Relaxed point defects in Sn2Ti2Ga2O9 (Pbam)

Each is one defect in a periodic cell, named by the atoms that it adds and removes. Nearby atoms may have rearranged, and its site needn't be the most stable one. Unless it was free, the lattice is the bulk crystal's, which may come from another functional.

O in place of one Sn atom (Ga8O37Sn7Ti8, charge -4), loosely relaxed in r2SCAN:
60
Lattice="8.0308 0 5.9165 -8.0308 0 5.9165 0 -8.2849 5.9165" pbc="T T T"
O -0.397 -0.371 1.794
O 2.81 -0.598 2.808
Ga 0.972 -1.176 2.873
O 1.089 -2.48 4.311
Ti 0.087 -4.171 4.403
O -2.856 -1.578 4.407
Ti 4.004 -0.019 4.353
Sn 2.695 -2.764 5.805
O -5.14 -0.574 5.842
Sn -2.582 -5.45 5.919
O 1.155 -4.706 5.856
O -1.099 -3.543 5.883
Sn -1.4 -1.293 5.942
Sn 6.819 -1.128 5.94
O 2.845 -0.586 5.886
Ti 0.111 -4.211 7.319
O 5.09 -1.678 7.29
O -2.972 -1.569 7.338
O 3.314 -6.424 7.412
O -1.018 -5.799 7.4
O -6.891 -2.553 7.385
O 1.151 -2.518 7.368
O -4.016 -4.069 8.548
O -2.804 -7.619 8.796
Ga -0.956 -7.114 8.795
Ga -5.121 -5.461 8.777
O -6.93 -4.962 8.822
O 6.991 -3.374 8.841
O -1.054 -3.312 8.806
Ga -2.837 -2.732 8.774
Ga 5.24 -2.698 8.833
Ga 1.186 -1.376 8.845
O 0.026 -0.005 8.764
Ga 2.904 -5.441 8.919
O 1.101 -4.909 8.855
O 2.958 -0.705 8.857
O 3.991 -3.998 9.016
O 0.41 -7.916 9.85
O -1.152 -5.718 10.244
Ti -4.037 -8.173 10.32
O -4.728 -6.476 10.256
O 6.97 -5.787 10.319
Ti -0.094 -4.161 10.311
O 1.112 -2.503 10.31
O -3.296 -1.742 10.254
O 2.933 -6.627 10.351
Sn 1.239 -7.138 11.687
O 5.183 -7.699 11.767
O -2.845 -7.632 11.795
Sn -2.787 -5.47 11.807
O 1.086 -4.772 11.754
O -1.096 -3.486 11.819
Sn 2.654 -2.827 11.777
Ti -4.151 -8.174 13.238
Ti 0.012 -4.136 13.244
Ti 4.076 -8.229 13.299
O 3.126 -6.624 13.281
O -1.143 -5.755 13.3
O -2.881 -7.606 14.839
Ga -1.133 -6.917 14.758

O in place of one Sn atom (Ga8O37Sn7Ti8, charge -5, atomic moments summing to 0.9 μB), loosely relaxed in r2SCAN:
60
Lattice="8.0308 0 5.9165 -8.0308 0 5.9165 0 -8.2849 5.9165" pbc="T T T"
O -0.401 -0.356 1.775
O 2.781 -0.615 2.835
Ga 0.959 -1.166 2.86
O 1.073 -2.482 4.309
Ti 3.982 -0.028 4.277
Ti 0.079 -4.168 4.409
O -2.851 -1.576 4.415
Sn 2.695 -2.73 5.794
O -5.192 -0.625 5.844
Sn -2.598 -5.506 5.915
O 1.15 -4.716 5.852
O -1.094 -3.546 5.878
Sn -1.385 -1.272 5.944
Sn 6.786 -1.091 5.929
O 2.843 -0.576 5.877
Ti 0.1 -4.216 7.311
O 5.093 -1.683 7.293
O -2.968 -1.582 7.326
O 3.312 -6.403 7.411
O -1.014 -5.804 7.394
O -6.893 -2.568 7.391
O 1.157 -2.529 7.364
O -4.022 -4.066 8.561
O 0.034 -0.011 8.748
O -2.793 -7.606 8.78
Ga -0.955 -7.112 8.805
Ga -5.124 -5.466 8.794
O -6.933 -4.969 8.824
O 6.983 -3.377 8.836
O -1.049 -3.307 8.8
Ga -2.83 -2.732 8.77
Ga 5.241 -2.694 8.844
Ga 1.189 -1.389 8.841
O 2.946 -0.72 8.84
Ga 2.902 -5.434 8.908
O 1.096 -4.917 8.851
O 3.982 -3.985 9.029
O 0.385 -7.929 9.868
O -1.162 -5.702 10.23
O -4.729 -6.462 10.273
O 6.983 -5.8 10.326
Ti -0.084 -4.159 10.32
O 1.114 -2.517 10.3
O -3.253 -1.747 10.261
Ti -4.046 -8.176 10.369
O 2.94 -6.615 10.351
Sn 1.258 -7.155 11.706
O 5.17 -7.709 11.782
O -2.776 -7.621 11.792
Sn -2.789 -5.478 11.801
O 1.077 -4.787 11.752
O -1.092 -3.47 11.816
Sn 2.667 -2.793 11.785
Ti -4.116 -8.159 13.225
Ti 0.014 -4.136 13.234
O 3.116 -6.615 13.279
O -1.14 -5.749 13.307
Ti 4.072 -8.23 13.351
O -2.853 -7.589 14.846
Ga -1.116 -6.915 14.757

Ga in place of one O atom (Ga9O35Sn8Ti8, charge +1), loosely relaxed in r2SCAN:
60
Lattice="8.0308 0 5.9165 -8.0308 0 5.9165 0 -8.2849 5.9165" pbc="T T T"
Ga -0.005 0.001 1.92
Ga 1.432 -1.601 2.887
Ti 0.007 -4.159 4.405
O 1.192 -2.606 4.444
O -2.907 -1.581 4.378
Ti -4.068 -0.039 4.435
O -1.135 -3.428 5.821
Sn -1.307 -1.255 5.836
O 2.89 -0.624 5.902
Sn 1.449 -6.906 6.027
O 1.049 -4.821 5.981
Sn 2.642 -2.845 6.015
Sn 6.573 -1.378 6.025
O -5.127 -0.644 5.966
O 2.992 -6.656 7.426
O -1.433 -5.397 7.433
Ti -0.125 -4.044 7.387
O -6.594 -2.885 7.434
O 0.966 -2.388 7.377
O -2.821 -1.638 7.387
O 5.034 -1.628 7.425
Ti -3.914 -0.04 7.398
Ga -1.436 -6.678 8.803
O 1.015 -4.898 8.812
O 7.015 -3.384 8.812
O -3.195 -7.336 8.925
Ga -5.168 -5.538 8.918
Ga 2.82 -5.484 8.86
O -6.991 -5.029 8.948
O -1.039 -3.25 8.948
Ga 5.209 -2.797 8.863
Ga -2.864 -2.746 8.919
Ga 1.107 -1.369 8.932
O -4.839 -0.942 8.919
O 2.905 -0.785 8.882
O 4.016 -4.143 9.034
O -4.015 -4.143 9.052
Ti 4.064 -8.24 10.349
O 2.907 -6.7 10.295
Ti -0.005 -4.123 10.321
O -5.241 -6.68 10.429
O 6.911 -5.751 10.392
O -1.194 -5.674 10.359
O 1.119 -2.531 10.391
O -2.798 -1.609 10.433
Sn 5.255 -5.335 11.697
O 1.135 -4.853 11.736
Sn 2.776 -2.944 11.699
O -2.892 -7.658 11.819
Sn 1.305 -7.026 11.751
O 5.124 -7.637 11.882
Sn -2.641 -5.438 11.929
O -1.05 -3.462 11.899
Ti 3.912 -8.243 13.314
O 2.82 -6.643 13.301
O -0.961 -5.896 13.292
Ti 0.124 -4.235 13.303
O -2.905 -7.497 14.8
Ga -1.107 -6.913 14.849
O -0.001 -8.284 15.253

Ga in place of one O atom (Ga9O35Sn8Ti8, charge +3), loosely relaxed in r2SCAN:
60
Lattice="8.0308 0 5.9165 -8.0308 0 5.9165 0 -8.2849 5.9165" pbc="T T T"
Ga 1.175 -1.366 2.938
O 2.926 -0.687 2.927
Ti -0.109 -4.096 4.314
O 1.038 -2.46 4.437
O -2.968 -1.549 4.457
Ga 2.063 -5.601 5.902
Sn -2.682 -5.395 5.909
O -1.027 -3.54 5.914
Sn -5.25 -2.846 5.916
Sn 2.587 -2.716 5.913
Sn 6.413 -1.505 5.901
Sn -1.402 -1.228 5.91
O 2.866 -0.596 5.914
O -5.251 -0.518 5.922
Sn 0.491 -7.885 6.012
O -1.03 -5.787 7.341
O 3.05 -6.415 7.36
O -6.939 -2.497 7.371
O 1.045 -2.47 7.394
O 4.996 -1.687 7.396
O -2.951 -1.541 7.372
Ti -0.105 -4.09 7.513
O 0.071 -8.236 8.369
O -4.055 -4.049 8.463
Ga -1.141 -6.908 8.845
Ga -5.145 -5.427 8.795
O 1.081 -4.864 8.842
O 6.928 -3.352 8.842
Ga -2.907 -2.727 8.812
O -2.936 -7.5 8.856
Ga 2.886 -5.433 8.94
O -6.951 -4.856 8.892
O -1.107 -3.365 8.897
Ga 5.121 -2.728 8.929
Ga 1.16 -1.353 8.89
O 2.921 -0.683 8.899
O 3.99 -4.067 9.272
Ti 3.982 -8.2 10.327
O -0.977 -5.828 10.345
O -3.042 -1.687 10.344
Ti -4.07 -8.21 10.36
O 2.887 -6.644 10.358
O -4.971 -6.411 10.374
O 6.983 -5.768 10.385
Ti 0.108 -4.138 10.37
O 1.098 -2.509 10.36
O 5.147 -7.684 11.828
O -2.913 -7.634 11.828
Sn 1.32 -7.017 11.838
Sn -2.546 -5.447 11.823
O 1.186 -4.763 11.832
O -1.107 -3.546 11.824
Ti -4.049 -8.203 13.302
Ti 3.995 -8.202 13.332
O 2.902 -6.641 13.298
O -0.988 -5.816 13.316
Ti 0.09 -4.134 13.291
O -2.95 -7.484 14.806
Ga -1.142 -6.915 14.814
O 0.022 -8.267 15.238

Ga in place of one O atom (Ga9O35Sn8Ti8, charge +5), loosely relaxed in r2SCAN:
60
Lattice="8.0308 0 5.9165 -8.0308 0 5.9165 0 -8.2849 5.9165" pbc="T T T"
Ga 1.199 -1.362 2.931
O 2.945 -0.697 2.912
Ti -0.204 -4.082 4.213
O 1.033 -2.459 4.423
O -3.091 -1.664 4.438
Sn -1.43 -1.273 5.834
Sn -2.666 -5.44 5.916
O -0.93 -3.582 5.906
Sn -5.214 -2.802 5.898
Sn 2.468 -2.665 5.905
Sn 6.525 -1.391 5.871
O 2.857 -0.674 5.892
O -5.233 -0.553 5.933
Sn 0.868 -7.512 6.254
O 2.831 -6.484 7.285
O -1.022 -5.787 7.346
O 4.931 -1.704 7.308
O -6.906 -2.504 7.373
O 1.056 -2.486 7.399
O -2.978 -1.621 7.359
Ti -0.178 -4.053 7.588
O 0.211 -8.153 8.368
O 3.977 -4.184 8.605
Ga -1.126 -6.943 8.826
Ga -5.198 -5.474 8.785
O 1.039 -4.865 8.818
O 6.881 -3.326 8.79
Ga 5.031 -2.761 8.835
O -2.896 -7.582 8.86
Ga 2.818 -5.509 8.915
O -6.989 -4.852 8.909
O -1.144 -3.364 8.939
Ga -2.954 -2.733 8.873
Ga 1.136 -1.326 8.89
O 2.884 -0.639 8.885
O -4.112 -4.074 9.01
O -0.159 -0.133 9.182
Ti -4.114 -8.235 10.345
Ti 4.011 -8.216 10.314
O -0.908 -5.89 10.336
O 6.927 -5.742 10.34
O 1.147 -2.529 10.34
O 2.885 -6.66 10.357
O -5.032 -6.453 10.387
Ti 0.173 -4.111 10.384
O -3.043 -1.652 10.37
O -2.896 -7.664 11.813
O 5.129 -7.657 11.817
Sn 1.33 -7.056 11.85
Sn -2.237 -5.57 11.832
Ga -4.714 -5.227 11.827
O 1.216 -4.772 11.83
O -1.109 -3.623 11.811
Ti -3.992 -8.282 13.32
Ti 4.043 -8.237 13.34
O 2.931 -6.648 13.278
O -0.905 -5.863 13.324
Ti 0.153 -4.094 13.258
O -2.979 -7.468 14.76
Ga -1.14 -6.952 14.826

Ga in place of one O atom (Ga9O35Sn8Ti8, charge -1), loosely relaxed in r2SCAN:
60
Lattice="8.0308 0 5.9165 -8.0308 0 5.9165 0 -8.2849 5.9165" pbc="T T T"
Ga -0.258 -0.195 2.1
O 3.064 -0.85 2.939
Ga 1.337 -1.607 3.001
Ti 0.057 -4.226 4.443
O -2.944 -1.6 4.4
Ti -4.108 -0.037 4.444
O 1.313 -2.76 4.469
Ti 3.978 -0.035 4.452
O -1.102 -3.472 5.835
Sn -1.328 -1.262 5.849
O 2.83 -0.65 5.933
O 1.054 -4.881 6.023
O -5.146 -0.666 5.972
Sn 1.389 -6.996 6.093
Sn 2.736 -2.877 6.074
O 2.974 -6.652 7.442
O -1.4 -5.482 7.45
Ti -0.106 -4.086 7.409
O 1.038 -2.504 7.391
O -2.882 -1.673 7.377
O 5.047 -1.601 7.429
Ti -3.937 -0.053 7.434
Ti 3.984 -0.017 7.42
O -6.624 -2.839 7.458
O -3.209 -7.355 8.942
Ga -1.41 -6.691 8.917
Ga -5.214 -5.597 8.888
Ga 2.802 -5.505 8.913
O -7.027 -5.07 8.892
O 0.996 -4.924 8.878
O -4.028 -4.228 8.859
O 4.048 -4.181 8.918
O 7.021 -3.364 8.91
O -1.063 -3.241 8.919
Ga -2.904 -2.809 8.905
Ga 5.207 -2.781 8.853
Ga 1.083 -1.365 8.881
O 2.897 -0.805 8.903
O 2.895 -6.709 10.334
O -5.28 -6.7 10.433
O 6.978 -5.868 10.402
O -1.295 -5.567 10.392
Ti -0.042 -4.106 10.374
O 1.116 -2.497 10.367
O -3.081 -1.739 10.424
Sn -1.219 -1.146 11.566
Sn 5.289 -5.417 11.713
Sn 2.743 -2.938 11.746
O 5.101 -7.664 11.839
O -2.907 -7.646 11.828
Sn 1.256 -7.09 11.842
O 1.069 -4.848 11.769
O -1.045 -3.375 11.909
Sn -2.743 -5.409 11.959
O 2.831 -6.687 13.281
O -1.135 -5.753 13.328
Ti 0.038 -4.157 13.309
O 0.104 -8.196 14.32
O -2.907 -7.568 14.827
Ga -1.121 -6.941 14.795

Ga in place of one O atom (Ga9O35Sn8Ti8, charge -3, atomic moments summing to 1.7 μB), loosely relaxed in r2SCAN:
60
Lattice="8.0308 0 5.9165 -8.0308 0 5.9165 0 -8.2849 5.9165" pbc="T T T"
Ga 1.018 -1.417 2.942
O 2.749 -0.687 2.944
O -0.529 -0.446 2.879
Ti 3.998 -0.007 4.33
Ti 0.044 -4.167 4.434
O 1.153 -2.53 4.449
O -2.926 -1.638 4.448
O 1.174 -4.79 5.844
O -1.172 -3.518 5.803
Sn 2.679 -2.838 5.919
Sn -1.395 -1.261 5.921
Sn 6.622 -1.21 5.934
O -5.169 -0.652 5.88
O 2.85 -0.644 5.947
Sn 1.417 -6.932 6.094
O 3.21 -6.587 7.319
Ti -0.091 -4.139 7.335
O -1.315 -5.71 7.382
O 1.123 -2.598 7.422
O -6.887 -2.54 7.36
O -2.965 -1.702 7.372
O 5.092 -1.625 7.375
Ti -4.017 -0.024 7.488
Ga 3.163 -5.243 8.827
O 4.672 -4.314 8.832
O -1.086 -3.302 8.845
O 0.022 -0.055 8.758
O -3.038 -7.496 8.866
Ga -1.218 -6.96 8.868
Ga 0.986 -5.9 8.925
Ga -5.182 -5.552 8.875
O -6.957 -4.976 8.863
O -4.105 -4.113 8.868
O 7.143 -3.287 8.885
Ga -2.882 -2.798 8.867
Ga 5.399 -2.657 8.866
Ga 1.177 -1.419 8.859
O 2.945 -0.809 8.875
O -1.394 -5.66 10.335
O 1.042 -2.555 10.321
Ti -4.043 -8.281 10.38
O -5.112 -6.657 10.37
O 3.136 -6.583 10.382
O 7.006 -5.834 10.363
Ti -0.239 -4.067 10.398
O -2.984 -1.693 10.359
Sn 1.397 -6.923 11.687
Sn 5.321 -5.462 11.717
O -2.845 -7.701 11.78
O 1.117 -4.778 11.845
Sn 2.628 -2.852 11.777
O 5.158 -7.682 11.873
Sn -2.762 -5.482 11.957
O -1.215 -3.486 11.986
Ti 3.97 -8.274 13.283
O 2.901 -6.646 13.283
O -1.046 -5.823 13.291
Ti 0.017 -4.17 13.297
O -2.821 -7.577 14.79
Ga -1.084 -6.925 14.784

Ga in place of one O atom (Ga9O35Sn8Ti8, charge +4, atomic moments summing to 0.8 μB), loosely relaxed in r2SCAN:
60
Lattice="8.0308 0 5.9165 -8.0308 0 5.9165 0 -8.2849 5.9165" pbc="T T T"
Ga 1.176 -1.341 2.909
O 2.938 -0.699 2.921
Ti -0.152 -4.082 4.277
O 1.017 -2.431 4.42
O -2.964 -1.553 4.456
Ga 2.238 -5.612 5.908
Sn -2.697 -5.401 5.911
O -1 -3.545 5.913
Sn -5.233 -2.845 5.915
Sn 2.471 -2.683 5.912
Sn 6.397 -1.489 5.909
Sn -1.393 -1.225 5.909
O 2.851 -0.643 5.914
O -5.264 -0.478 5.919
Sn 0.491 -7.809 5.965
O -1.035 -5.779 7.339
O 3.108 -6.404 7.399
O -6.94 -2.505 7.374
O 1.021 -2.439 7.407
O 4.959 -1.743 7.361
O -2.948 -1.547 7.373
Ti -0.147 -4.081 7.546
O 0.09 -8.209 8.327
O -4.072 -4.047 8.399
O -2.919 -7.534 8.833
Ga -1.135 -6.908 8.842
Ga -5.155 -5.42 8.765
O 1.076 -4.852 8.824
O 6.899 -3.362 8.83
Ga -2.938 -2.732 8.819
O -6.956 -4.843 8.913
O -1.131 -3.369 8.91
Ga 5.086 -2.735 8.923
Ga 1.163 -1.331 8.914
O 2.931 -0.694 8.905
Ga 2.877 -5.428 8.973
O 3.966 -4.062 9.343
Ti 3.978 -8.209 10.318
O -4.92 -6.4 10.337
O -0.968 -5.827 10.345
Ti -4.052 -8.223 10.365
O 2.878 -6.671 10.365
O 6.983 -5.767 10.394
Ti 0.122 -4.131 10.381
O 1.096 -2.511 10.359
O -3.07 -1.739 10.38
O 5.14 -7.717 11.829
O -2.903 -7.635 11.828
Sn 1.295 -7.038 11.833
Sn -2.517 -5.45 11.823
O 1.201 -4.771 11.83
O -1.085 -3.526 11.825
Ti -4.034 -8.218 13.299
Ti 3.985 -8.207 13.344
O 2.889 -6.665 13.292
O -0.975 -5.82 13.315
Ti 0.111 -4.13 13.275
O -2.928 -7.523 14.828
Ga -1.136 -6.911 14.819
O 0.058 -8.226 15.307

Ga in place of one O atom (Ga9O35Sn8Ti8, charge +2, atomic moments summing to 0.9 μB), loosely relaxed in r2SCAN:
60
Lattice="8.0308 0 5.9165 -8.0308 0 5.9165 0 -8.2849 5.9165" pbc="T T T"
Ga 1.181 -1.364 2.925
O 2.931 -0.688 2.927
Ti -0.094 -4.1 4.283
O 1.042 -2.447 4.428
O -2.961 -1.552 4.457
Ga 2.066 -5.61 5.907
Sn -2.658 -5.374 5.907
O -0.995 -3.556 5.915
Sn 2.576 -2.719 5.91
Sn 6.418 -1.515 5.906
Sn -1.391 -1.262 5.908
O 2.879 -0.6 5.914
O -5.241 -0.514 5.922
Sn 0.458 -7.871 6.004
O -1.036 -5.798 7.345
O 3.056 -6.428 7.358
O -6.944 -2.478 7.356
O 1.049 -2.458 7.399
O 4.998 -1.677 7.395
O -2.941 -1.546 7.376
Ti -0.093 -4.093 7.533
O 0.069 -8.23 8.387
O -4.05 -4.055 8.517
Ga -5.146 -5.437 8.804
O 6.907 -3.335 8.832
Ga -2.901 -2.724 8.818
O -2.935 -7.503 8.858
Ga -1.147 -6.905 8.856
Ga 2.879 -5.442 8.936
O -6.928 -4.884 8.878
O 1.097 -4.889 8.857
O -1.119 -3.351 8.908
Ga 5.12 -2.724 8.925
Ga 1.164 -1.351 8.897
O 2.924 -0.683 8.9
O 3.984 -4.067 9.224
Ti 3.988 -8.198 10.33
O -3.033 -1.674 10.345
Ti -4.069 -8.218 10.371
O 2.903 -6.644 10.359
O -4.968 -6.425 10.382
O -0.999 -5.83 10.356
O 6.978 -5.78 10.381
Ti 0.079 -4.128 10.369
O 1.092 -2.49 10.374
O 5.148 -7.674 11.828
O -2.908 -7.637 11.828
Sn 1.321 -6.958 11.837
Sn -2.564 -5.438 11.824
O 1.226 -4.77 11.827
O -1.152 -3.534 11.82
Sn 2.744 -2.889 11.831
Ti -4.047 -8.212 13.293
Ti 3.997 -8.2 13.33
O 2.917 -6.64 13.298
O -1.008 -5.821 13.304
Ti 0.06 -4.124 13.299
O -2.947 -7.489 14.804
Ga -1.147 -6.911 14.803
O 0.024 -8.258 15.221

Ga in place of one O atom (Ga9O35Sn8Ti8, charge -2, atomic moments summing to 0.8 μB), loosely relaxed in r2SCAN:
60
Lattice="8.0308 0 5.9165 -8.0308 0 5.9165 0 -8.2849 5.9165" pbc="T T T"
O -0.476 -0.437 2.849
Ga 1.071 -1.414 2.926
O 2.836 -0.687 2.933
Ti 0.051 -4.168 4.419
O 1.176 -2.533 4.435
O -2.924 -1.63 4.441
O 1.186 -4.782 5.842
O -1.164 -3.533 5.807
Sn 2.686 -2.862 5.92
Sn -1.361 -1.289 5.91
Sn 6.627 -1.221 5.943
O -5.142 -0.648 5.914
O 2.857 -0.642 5.926
Sn 1.402 -6.916 6.083
O 3.227 -6.595 7.307
Ti -0.063 -4.145 7.348
O -1.29 -5.732 7.372
O -6.867 -2.553 7.359
O 1.129 -2.593 7.426
O -2.941 -1.677 7.366
O 5.084 -1.616 7.382
Ti -4.018 -0.024 7.396
O -0.032 -0.062 8.71
Ga 3.177 -5.224 8.797
O 4.705 -4.331 8.83
O -1.097 -3.308 8.841
O -3.018 -7.509 8.861
Ga -1.186 -6.962 8.863
Ga -5.176 -5.539 8.883
O -6.958 -4.982 8.863
O -4.095 -4.105 8.851
O 7.151 -3.278 8.889
Ga -2.892 -2.768 8.868
Ga 5.402 -2.661 8.865
Ga 1.144 -1.409 8.863
O 2.925 -0.794 8.881
Ga 1.019 -5.888 8.969
Ti 3.973 -8.269 10.332
O -1.396 -5.661 10.335
O 1.011 -2.534 10.333
Ti -4.03 -8.282 10.356
O -5.096 -6.659 10.37
O 3.076 -6.619 10.39
O 6.996 -5.839 10.359
Ti -0.273 -4.052 10.393
O -2.996 -1.683 10.374
Sn 5.344 -5.419 11.734
O -2.855 -7.707 11.803
O 5.123 -7.68 11.843
Sn 1.345 -6.929 11.756
O 1.105 -4.775 11.842
Sn 2.608 -2.904 11.753
Sn -2.766 -5.451 11.951
O -1.231 -3.485 12.002
Ti 3.965 -8.273 13.313
O 2.896 -6.653 13.298
O -1.066 -5.824 13.3
Ti 0.009 -4.172 13.306
O -2.905 -7.615 14.808
Ga -1.146 -6.938 14.788

Ga in place of one Ti atom (Ga9O36Sn8Ti7, charge -1), relaxed in r2SCAN:
60
Lattice="8.0308 0 5.9165 -8.0308 0 5.9165 0 -8.2849 5.9165" pbc="T T T"
O -0.023 -0.014 2.947
Ga 1.167 -1.368 2.965
O 2.939 -0.787 3.002
Ti -0.002 -4.144 4.442
O 1.078 -2.513 4.441
O -2.937 -1.641 4.437
Sn -2.656 -5.445 5.918
O 1.125 -4.763 5.919
O -1.125 -3.523 5.922
Sn 2.655 -2.844 5.911
Sn 6.67 -1.282 5.925
O -5.164 -0.621 5.887
O 2.893 -0.619 5.924
Sn -1.397 -1.259 5.951
O 2.939 -6.661 7.382
O -1.087 -5.775 7.401
Ti 0.002 -4.144 7.398
O -6.945 -2.509 7.403
O 1.095 -2.515 7.4
O -2.948 -1.629 7.384
O 5.101 -1.637 7.396
Ga -4.023 -0.004 7.438
Ti 4.006 -0.004 7.405
O -2.953 -7.51 8.867
Ga -1.169 -6.913 8.877
Ga -5.176 -5.509 8.876
Ga 2.858 -5.531 8.854
O -6.964 -4.915 8.878
O 1.063 -4.924 8.876
O -4.003 -4.145 8.904
O 4.001 -4.135 8.875
O -1.063 -3.362 8.871
O 6.965 -3.371 8.874
Ga -2.856 -2.752 8.861
Ga 5.178 -2.775 8.876
Ga 1.169 -1.372 8.873
O 2.952 -0.775 8.864
Ti 4.026 -8.282 10.311
O -1.09 -5.769 10.35
Ti -0.001 -4.139 10.35
Ti -4.004 -8.28 10.368
O -5.091 -6.645 10.351
O 2.934 -6.639 10.359
O 6.942 -5.77 10.355
O 1.084 -2.507 10.351
O -2.918 -1.636 10.361
O -2.867 -7.661 11.802
O 5.14 -7.665 11.837
Sn 1.368 -6.996 11.822
Sn -2.673 -5.482 11.844
O 1.116 -4.773 11.832
O -1.116 -3.509 11.836
Sn 2.674 -2.795 11.838
Sn -6.63 -7.034 11.853
O 2.929 -6.644 13.31
O -1.075 -5.78 13.316
Ti 0.003 -4.143 13.313
O 0.015 -8.277 14.778
O -2.94 -7.498 14.822
Ga -1.165 -6.916 14.796

Ga in place of one Sn atom (Ga9O36Sn7Ti8, charge +1), loosely relaxed in r2SCAN:
60
Lattice="8.0308 0 5.9165 -8.0308 0 5.9165 0 -8.2849 5.9165" pbc="T T T"
O 2.917 -0.753 2.926
Ga 1.145 -1.412 3
O -0.071 -0.096 3.18
Ti -0.018 -4.244 4.408
O 1.106 -2.62 4.441
Ti -3.991 -0.013 4.404
Ti 3.989 -0.011 4.431
O -2.939 -1.591 4.468
Sn -2.653 -5.459 5.912
O 1.096 -5.029 5.911
O -1.069 -3.595 5.914
Sn 2.676 -2.853 5.91
Sn -1.307 -1.27 5.92
Sn 6.651 -1.287 5.915
O 2.852 -0.667 5.913
O -5.337 -0.198 5.913
O -1.102 -5.857 7.407
Ti -0.018 -4.243 7.415
O 1.117 -2.625 7.387
O -7.029 -2.498 7.41
O 5.082 -1.657 7.407
O -2.944 -1.593 7.359
Ti -3.994 -0.013 7.422
Ti 3.986 -0.011 7.394
O 3.102 -6.463 7.472
O -4.116 -4.005 8.558
O -0.081 -0.108 8.639
Ga -5.168 -5.438 8.753
O -6.986 -4.956 8.83
O -1.094 -3.425 8.826
Ga -2.858 -2.757 8.835
Ga 1.145 -1.414 8.826
O -2.972 -7.531 8.861
Ga -1.16 -6.964 8.896
O 1.044 -4.957 8.915
O 6.936 -3.428 8.914
Ga 5.173 -2.756 8.91
O 2.917 -0.752 8.902
Ga 2.863 -5.437 8.991
O 3.917 -4.006 9.186
O -4.925 -6.462 10.272
O 6.927 -5.858 10.335
Ti -0.033 -4.145 10.34
O 0.998 -2.495 10.335
O -2.948 -1.657 10.337
O 2.919 -6.678 10.377
O -1.102 -5.784 10.354
O -2.877 -7.683 11.831
O 5.104 -7.69 11.829
Sn 1.321 -7.009 11.824
Ga -5.888 -6.561 11.829
Sn -2.631 -5.445 11.832
O 1.15 -4.725 11.829
O -1.147 -3.525 11.831
Sn 2.552 -2.856 11.829
O 2.916 -6.678 13.281
O -1.093 -5.791 13.304
Ti -0.032 -4.146 13.317
O -2.971 -7.532 14.796
Ga -1.158 -6.967 14.764

Ga in place of one Sn atom (Ga9O36Sn7Ti8, charge -1), relaxed in r2SCAN:
60
Lattice="8.0308 0 5.9165 -8.0308 0 5.9165 0 -8.2849 5.9165" pbc="T T T"
Ga 1.153 -1.373 2.96
O 2.934 -0.759 2.958
O -0.054 -0.047 3.144
Ti 0.027 -4.172 4.45
O 1.112 -2.541 4.422
O -2.935 -1.621 4.438
Sn -2.642 -5.441 5.915
O 1.128 -4.779 5.912
O -1.115 -3.536 5.914
Sn 2.669 -2.856 5.911
Sn -1.369 -1.27 5.922
Sn 6.671 -1.274 5.922
O -5.134 -0.624 5.913
O 2.883 -0.627 5.914
O 2.974 -6.635 7.393
O -1.088 -5.781 7.405
Ti 0.029 -4.176 7.378
O -6.956 -2.497 7.391
O 1.123 -2.547 7.406
O -2.939 -1.623 7.391
O 5.089 -1.642 7.393
Ti 4.008 -0.001 7.41
O -0.063 -0.054 8.663
O -2.946 -7.523 8.844
O -4.026 -4.122 8.845
Ga -1.161 -6.923 8.872
Ga -5.173 -5.512 8.872
Ga 2.858 -5.512 8.87
O -6.968 -4.934 8.852
O 1.064 -4.932 8.894
O 4.005 -4.122 8.892
O -1.056 -3.36 8.863
O 6.974 -3.361 8.875
Ga -2.841 -2.761 8.854
Ga 5.189 -2.761 8.892
Ga 1.15 -1.375 8.864
O 2.931 -0.758 8.875
Ti 4.019 -8.284 10.335
O -1.115 -5.758 10.342
O 6.935 -5.778 10.336
Ti -0.019 -4.138 10.339
Ti -4.049 -8.253 10.359
O -5.052 -6.633 10.351
O 2.937 -6.647 10.355
O 1.064 -2.492 10.354
O -2.935 -1.641 10.353
O 5.136 -7.667 11.83
O -2.883 -7.649 11.832
Ga -6.611 -6.982 11.821
Sn 1.351 -6.998 11.821
Sn -2.68 -5.431 11.832
O 1.111 -4.758 11.828
O -1.133 -3.508 11.831
Sn 2.649 -2.834 11.828
Ti -4.053 -8.252 13.303
O 2.928 -6.65 13.304
O -1.105 -5.762 13.315
Ti -0.016 -4.14 13.321
O -2.945 -7.524 14.812
Ga -1.158 -6.921 14.788

Ti in place of one O atom (Ga8O35Sn8Ti9, charge +2), loosely relaxed in r2SCAN:
60
Lattice="8.0308 0 5.9165 -8.0308 0 5.9165 0 -8.2849 5.9165" pbc="T T T"
Ga 1.316 -1.195 2.553
Ti -0.706 -1.329 3.955
O -2.65 -1.441 4.151
Ti -0.002 -4.188 4.48
O 0.871 -2.372 4.505
O 2.826 -0.569 5.849
Sn -2.694 -5.429 5.942
O 1.109 -4.787 5.915
Sn 2.571 -2.739 5.876
Sn 6.635 -1.257 5.949
O -4.998 -0.659 5.879
O -1.133 -3.548 5.956
Sn -0.865 -1.214 6.7
O -6.667 -2.663 7.317
O 4.986 -1.627 7.299
O 2.944 -6.674 7.379
Ti -0.102 -4.285 7.421
O 0.902 -2.34 7.352
O -1.072 -5.857 7.456
O -2.742 -1.567 7.471
O -0.2 -0.151 8.497
Ga 5.094 -2.779 8.735
O -3.11 -7.337 8.761
Ga -5.178 -5.521 8.847
Ga 2.846 -5.515 8.832
O -1.088 -3.351 8.845
O -4.922 -0.843 8.792
O -6.972 -4.886 8.934
O 1.088 -4.847 8.866
O -4.06 -4.116 8.932
O 7.006 -3.112 8.858
Ga -2.892 -2.764 8.908
Ga 1.206 -1.36 8.934
O 2.959 -0.784 8.9
Ga -1.173 -7.063 9.001
O 4.058 -4.189 9.006
Ti 4.037 -8.27 10.308
Ti -3.92 -8.205 10.327
O 2.912 -6.659 10.297
O -5.083 -6.646 10.348
O 6.922 -5.759 10.341
O -1.178 -5.649 10.33
Ti -0.062 -4.113 10.32
O 1.043 -2.44 10.389
O -2.899 -1.607 10.377
Sn 2.758 -2.895 11.635
Sn 1.344 -6.984 11.679
O -2.828 -7.572 11.813
O 5.095 -7.635 11.816
Sn -6.598 -6.995 11.825
O 1.126 -4.806 11.765
Sn -2.653 -5.328 11.866
O -1.066 -3.455 11.875
Ti -3.895 -8.25 13.258
Ti 3.941 -8.229 13.297
O 2.752 -6.665 13.274
O -1.03 -5.704 13.322
Ti 0.136 -4.131 13.268
O -2.941 -7.437 14.783
Ga -1.176 -6.853 14.761
